Relaxed structures: Pm-3n V3Ge(110) on P63/mmc Os(0001)

2 cells of V3Ge(110) on 10 of Os(0001), with [001] along [1-100]; the film is strained by +2.0% and −0.1% in the plane and −0.9% along its normal. The learned potential PET-MAD placed the film on the substrate, for up to three pairs of terminations. DFT then relaxed up to 6 Å on each side of the interface, with the rest of the substrate held and the rest of the film rigid, and the same atoms of each slab alone.

The interface (16 Ge, 60 Os and 48 V atoms), relaxed in r2SCAN+rVV10:
124
Lattice="0 4.7258 0 -13.6423 0 0 0 0 38.4" pbc="T T F"
Os -13.639 1.578 6.855
Os -10.91 1.578 6.855
Os -8.182 1.578 6.855
Os -5.454 1.578 6.855
Os -2.725 1.578 6.855
Os -12.275 3.941 6.855
Os -9.546 3.941 6.855
Os -6.818 3.941 6.855
Os -4.089 3.941 6.855
Os -1.361 3.941 6.855
Os -12.275 0.789 8.942
Os -9.547 0.789 8.942
Os -6.818 0.789 8.942
Os -4.09 0.789 8.942
Os -1.361 0.789 8.942
Os -13.639 3.152 8.942
Os -10.911 3.152 8.942
Os -8.182 3.152 8.942
Os -5.454 3.152 8.942
Os -2.726 3.152 8.942
Os -10.913 1.576 11.123
Os -8.185 1.576 11.123
Os -5.456 1.576 11.123
Os -2.728 1.576 11.123
Os 0.001 1.576 11.123
Os -12.278 3.938 11.123
Os -9.549 3.938 11.123
Os -6.821 3.938 11.123
Os -4.092 3.938 11.123
Os -1.364 3.938 11.123
Os -6.827 0.797 13.235
Os -5.449 3.16 13.235
Os -9.575 0.785 13.294
Os -4.059 0.784 13.261
Os -8.217 3.147 13.261
Os -2.702 3.148 13.294
Os -12.283 0.771 13.399
Os -1.331 0.787 13.358
Os -13.636 3.134 13.398
Os -10.945 3.15 13.358
Os -5.419 1.575 15.28
Os -6.857 3.938 15.28
Os -8.194 1.599 15.371
Os -2.78 1.593 15.407
Os -9.496 3.957 15.406
Os -4.082 3.962 15.371
Os -10.872 1.572 15.543
Os -1.404 3.935 15.543
Os -13.64 1.572 15.652
Os -12.278 3.935 15.652
Os -6.742 0.726 17.301
Os -5.533 3.088 17.301
Os -9.33 0.776 17.641
Os -1.734 0.755 17.634
Os -10.54 3.117 17.634
Os -2.944 3.14 17.641
Os -12.01 0.74 17.856
Os -0.265 3.103 17.857
Os -4.298 0.804 18.256
Os -7.976 3.167 18.256
V -0.21 0.824 19.418
V -12.064 3.186 19.417
V -7.266 0.836 19.51
V -5.006 3.2 19.51
V -9.666 1.967 20.061
V -2.633 1.975 20.09
V -9.639 4.337 20.091
V -2.606 4.33 20.061
V -12.097 0.805 20.949
V -5.3 0.829 20.9
V -6.973 3.192 20.899
V -0.176 3.169 20.949
Ge -7.921 0.806 21.886
Ge -1 0.806 21.867
Ge -11.273 3.168 21.867
Ge -4.351 3.169 21.886
V -10.44 0.809 22.634
V -3.542 0.8 22.595
V -8.73 3.164 22.595
V -1.832 3.173 22.635
V -12.957 1.992 23.507
V -6.133 1.987 23.473
V -12.958 4.354 23.506
V -6.138 4.351 23.472
V -8.716 0.807 24.313
V -1.883 0.811 24.316
V -10.388 3.173 24.316
V -3.556 3.169 24.312
Ge -11.252 0.807 25.122
Ge -4.431 0.807 25.122
Ge -7.841 3.172 25.123
Ge -1.02 3.172 25.123
V -6.977 0.811 25.943
V -0.155 0.811 25.943
V -12.116 3.17 25.942
V -5.295 3.17 25.942
V -9.547 1.99 26.768
V -2.726 1.99 26.768
V -9.547 4.354 26.768
V -2.726 4.354 26.768
V -12.125 0.809 27.623
V -5.303 0.809 27.623
V -6.97 3.17 27.628
V -0.149 3.17 27.628
Ge -7.831 0.808 28.412
Ge -1.01 0.808 28.412
Ge -11.266 3.172 28.411
Ge -4.445 3.172 28.411
V -10.303 0.809 29.224
V -3.482 0.809 29.224
V -8.794 3.172 29.222
V -1.972 3.172 29.222
V -12.958 1.992 30.064
V -6.137 1.992 30.064
V -12.96 4.355 30.065
V -6.138 4.355 30.065
V -8.625 0.812 30.921
V -1.803 0.812 30.921
V -10.474 3.177 30.921
V -3.653 3.177 30.921
Ge -11.201 0.814 31.595
Ge -4.38 0.814 31.595
Ge -7.9 3.173 31.593
Ge -1.079 3.173 31.593

The strained slab of Pm-3n V3Ge(110) alone (16 Ge and 48 V atoms), relaxed in r2SCAN+rVV10:
64
Lattice="0 4.7258 0 -13.6423 0 0 0 0 25.6" pbc="T T F"
V -7.175 0.818 6.722
V -0.353 0.818 6.722
V -11.913 3.179 6.722
V -5.092 3.179 6.722
V -9.543 2.002 7.589
V -2.722 2.002 7.589
V -9.543 4.366 7.586
V -2.722 4.366 7.586
V -12.183 0.819 8.071
V -5.361 0.819 8.071
V -6.903 3.183 8.071
V -0.082 3.183 8.071
Ge -7.799 0.82 9.161
Ge -0.978 0.82 9.161
Ge -11.286 3.183 9.161
Ge -4.465 3.183 9.161
V -10.364 0.82 9.888
V -3.543 0.82 9.888
V -8.721 3.183 9.889
V -1.9 3.183 9.889
V -12.953 2.001 10.768
V -6.132 2.001 10.768
V -12.954 4.364 10.767
V -6.132 4.364 10.767
V -8.701 0.82 11.585
V -1.88 0.82 11.585
V -10.384 3.183 11.584
V -3.563 3.183 11.584
Ge -11.248 0.819 12.393
Ge -4.427 0.819 12.393
Ge -7.837 3.184 12.394
Ge -1.016 3.184 12.394
V -6.973 0.822 13.213
V -0.151 0.822 13.213
V -12.112 3.181 13.213
V -5.291 3.181 13.213
V -9.543 2.001 14.039
V -2.722 2.001 14.039
V -9.543 4.365 14.039
V -2.722 4.365 14.039
V -12.121 0.821 14.894
V -5.299 0.821 14.894
V -6.966 3.182 14.898
V -0.145 3.182 14.898
Ge -7.827 0.82 15.682
Ge -1.006 0.82 15.682
Ge -11.262 3.183 15.681
Ge -4.441 3.183 15.681
V -10.299 0.82 16.495
V -3.478 0.82 16.495
V -8.79 3.183 16.493
V -1.968 3.183 16.493
V -12.954 2.004 17.335
V -6.133 2.004 17.335
V -12.956 4.366 17.336
V -6.135 4.366 17.336
V -8.621 0.823 18.191
V -1.799 0.823 18.191
V -10.47 3.188 18.191
V -3.649 3.188 18.191
Ge -11.197 0.825 18.865
Ge -4.376 0.825 18.865
Ge -7.896 3.185 18.863
Ge -1.075 3.185 18.863

The interface (16 Ge, 60 Os and 48 V atoms), relaxed in r2SCAN+rVV10:
124
Lattice="0 4.7258 0 -13.6423 0 0 0 0 38.4" pbc="T T F"
Os -13.639 1.578 6.677
Os -10.91 1.578 6.677
Os -8.182 1.578 6.677
Os -5.454 1.578 6.677
Os -2.725 1.578 6.677
Os -12.275 3.941 6.677
Os -9.546 3.941 6.677
Os -6.818 3.941 6.677
Os -4.089 3.941 6.677
Os -1.361 3.941 6.677
Os -12.275 0.789 8.764
Os -9.547 0.789 8.764
Os -6.818 0.789 8.764
Os -4.09 0.789 8.764
Os -1.361 0.789 8.764
Os -13.639 3.152 8.764
Os -10.911 3.152 8.764
Os -8.182 3.152 8.764
Os -5.454 3.152 8.764
Os -2.726 3.152 8.764
Os -10.913 1.576 10.944
Os -8.185 1.576 10.944
Os -5.456 1.576 10.944
Os -2.728 1.576 10.944
Os 0.001 1.576 10.944
Os -12.278 3.938 10.944
Os -9.549 3.938 10.944
Os -6.821 3.938 10.944
Os -4.092 3.938 10.944
Os -1.364 3.938 10.944
Os -12.277 0.789 13.122
Os -9.54 0.787 13.123
Os -6.818 0.782 13.141
Os -4.094 0.78 13.138
Os -1.363 0.783 13.126
Os -8.178 3.144 13.13
Os -5.456 3.145 13.136
Os -2.728 3.146 13.125
Os -10.91 3.155 13.119
Os 0.001 3.153 13.122
Os -10.909 1.593 15.243
Os -12.279 3.949 15.245
Os -9.542 3.954 15.249
Os -8.186 1.58 15.284
Os -5.454 1.569 15.294
Os -2.717 1.572 15.259
Os -0.006 1.581 15.254
Os -6.82 3.932 15.296
Os -4.084 3.942 15.273
Os -1.358 3.94 15.267
Os -12.292 0.796 17.359
Os -9.546 0.762 17.401
Os -6.847 0.772 17.447
Os -4.053 0.777 17.402
Os -5.43 3.143 17.415
Os -2.697 3.111 17.402
Os -13.616 3.178 17.407
Os -10.902 3.195 17.363
Os -8.242 3.164 17.422
Os -1.385 0.761 17.459
V -0.105 1.715 19.446
V -5.4 0.923 19.493
Ge -10.872 1.713 19.472
V -6.911 3.381 19.458
V -12.197 4.182 19.486
V -8.293 1.316 19.614
Ge -3.976 3.503 19.567
V -1.43 3.848 19.609
V -9.551 3.931 19.946
V -2.685 1.238 19.958
V -12.373 2.535 21.346
V -0.148 0.151 21.369
V -6.975 0.324 21.407
V -5.538 2.678 21.351
Ge -1.229 2.517 21.934
Ge -8.057 2.678 21.926
Ge -11.319 0.154 22.02
Ge -4.495 0.331 22.034
V -2.005 0.188 22.808
V -8.837 0.281 22.795
V -10.521 2.547 22.82
V -3.698 2.658 22.806
V -13.087 1.366 23.659
V -6.319 1.451 23.676
V -13.134 3.756 23.675
V -6.28 3.841 23.657
V -10.543 0.236 24.487
V -3.722 0.236 24.487
V -8.864 2.601 24.485
V -2.043 2.601 24.485
Ge -7.998 0.239 25.305
Ge -1.177 0.239 25.305
Ge -11.41 2.6 25.304
Ge -4.588 2.6 25.304
V -12.274 0.236 26.123
V -5.452 0.236 26.123
V -7.134 2.603 26.124
V -0.313 2.603 26.124
V -9.706 1.418 26.934
V -2.885 1.418 26.934
V -9.707 3.787 26.934
V -2.886 3.787 26.934
V -7.115 0.239 27.808
V -0.293 0.239 27.808
V -12.249 2.603 27.832
V -5.428 2.603 27.832
Ge -11.4 0.24 28.563
Ge -4.579 0.24 28.563
Ge -8.017 2.603 28.551
Ge -1.196 2.603 28.551
V -8.957 0.241 29.437
V -2.136 0.241 29.437
V -10.48 2.603 29.584
V -3.659 2.603 29.584
V -13.139 1.41 30.17
V -6.318 1.41 30.17
V -13.136 3.798 30.173
V -6.315 3.798 30.173
V -10.56 0.242 31.011
V -3.739 0.242 31.011
V -8.639 2.606 31.058
V -1.817 2.606 31.058
Ge -8.016 0.242 31.806
Ge -1.195 0.242 31.806

The strained slab of Pm-3n V3Ge(110) alone (16 Ge and 48 V atoms), relaxed in r2SCAN+rVV10:
64
Lattice="0 4.7258 0 -13.6423 0 0 0 0 26.88" pbc="T T F"
Ge -11.26 2.608 6.908
Ge -4.439 2.606 6.908
V -11.858 0.245 7.66
V -5.037 0.243 7.66
V -7.012 2.6 7.739
V -0.191 2.608 7.739
V -9.616 1.39 8.558
V -2.795 1.389 8.558
V -9.617 3.825 8.558
V -2.796 3.825 8.558
V -6.988 0.244 9.15
V -0.166 0.244 9.15
V -12.269 2.607 9.265
V -5.448 2.606 9.265
Ge -11.359 0.244 10.177
Ge -4.537 0.244 10.177
Ge -7.915 2.608 10.176
Ge -1.094 2.607 10.176
V -8.801 0.245 10.913
V -1.979 0.244 10.913
V -10.459 2.607 10.944
V -3.637 2.606 10.944
V -13.055 1.422 11.802
V -6.234 1.422 11.801
V -13.055 3.792 11.802
V -6.234 3.793 11.802
V -10.488 0.242 12.622
V -3.667 0.242 12.622
V -8.81 2.607 12.621
V -1.989 2.607 12.621
Ge -7.944 0.245 13.44
Ge -1.123 0.245 13.44
Ge -11.355 2.606 13.439
Ge -4.534 2.606 13.439
V -12.219 0.242 14.259
V -5.398 0.242 14.259
V -7.08 2.609 14.26
V -0.259 2.609 14.26
V -9.651 1.424 15.07
V -2.83 1.424 15.07
V -9.652 3.793 15.07
V -2.831 3.793 15.07
V -7.06 0.245 15.944
V -0.239 0.245 15.944
V -12.195 2.609 15.968
V -5.373 2.609 15.968
Ge -11.346 0.246 16.698
Ge -4.525 0.246 16.698
Ge -7.962 2.609 16.687
Ge -1.141 2.609 16.687
V -8.903 0.247 17.572
V -2.081 0.247 17.572
V -10.425 2.609 17.72
V -3.604 2.609 17.72
V -13.085 1.416 18.305
V -6.264 1.416 18.305
V -13.081 3.804 18.309
V -6.26 3.804 18.309
V -10.505 0.248 19.146
V -3.684 0.248 19.146
V -8.584 2.612 19.193
V -1.763 2.612 19.193
Ge -7.961 0.248 19.942
Ge -1.14 0.248 19.942
